Relaxed point defects in Ga2BeGeAs4 (I-4)

Each is one defect in a periodic cell, named by the atoms that it adds and removes. Nearby atoms may have rearranged, and its site needn't be the most stable one. Unless it was free, the lattice is the bulk crystal's, which may come from another functional.

One interstitial H atom (As16Be4Ga8Ge4H, net moment 0.8 μB), relaxed in r2SCAN+rVV10 with the lattice free:
33
Lattice="5.5316 5.5343 0.0037 5.575 -5.5777 -0.0724 -16.5916 -0.0104 -10.9703" pbc="T T T"
As -6.72 -1.798 -10.097
As -9.603 -4.105 -9.749
As -12.562 -1.461 -9.713
As -9.59 1.426 -9.709
H -7.561 -0.876 -8.934
Ga -5.473 -2.859 -8.334
Ge -2.762 -0.038 -8.316
Ga -5.561 2.764 -8.266
Ge -8.469 0.148 -8.01
As -4.257 -1.302 -6.868
As -1.338 1.289 -6.856
As -6.879 1.397 -6.701
As -4.356 4.235 -6.702
Ga -2.798 -2.719 -5.503
Be -5.547 0.007 -5.526
Be -0.073 -0.006 -5.502
Ga -2.8 2.751 -5.531
As -1.299 4.194 -4.271
As -1.347 -1.285 -4.179
As -4.264 1.312 -4.202
As 1.277 1.3 -4.248
Ga 2.804 -0.075 -2.904
Ge -0.002 -2.795 -2.814
Ge -0.023 2.758 -2.771
Ga -2.808 0.014 -2.714
As 4.101 -4.098 -1.355
As 1.513 -1.5 -1.403
As 6.991 -1.525 -1.359
As 4.076 1.371 -1.406
Ga 0.066 -0.01 -0.106
Be 2.741 2.656 -0.119
Be 2.785 -2.792 -0.048
Ga 5.539 -0.045 -0.042
